Relaxed crystal structures

CuGeAsSe (Pca21), relaxed in HSE06:
{"group": "Pca2_1", "cell": {"a": 6.826, "b": 7.914, "c": 6.512}, "sites": [["Cu", "4a", 0.0944, 0.6272, 0.003], ["Ge", "4a", 0.0801, 0.1206, -0.0245], ["As", "4a", 0.0785, 0.1397, 0.357], ["Se", "4a", 0.0716, 0.6257, 0.3737]]}

CuGeAsTe (Pca21), relaxed in HSE06:
{"group": "Pca2_1", "cell": {"a": 7.028, "b": 8.294, "c": 6.714}, "sites": [["Cu", "4a", 0.0847, 0.639, 0], ["Ge", "4a", 0.0911, 0.1076, -0.0018], ["As", "4a", 0.079, 0.1321, 0.3724], ["Te", "4a", 0.0678, 0.6301, 0.3805]]}
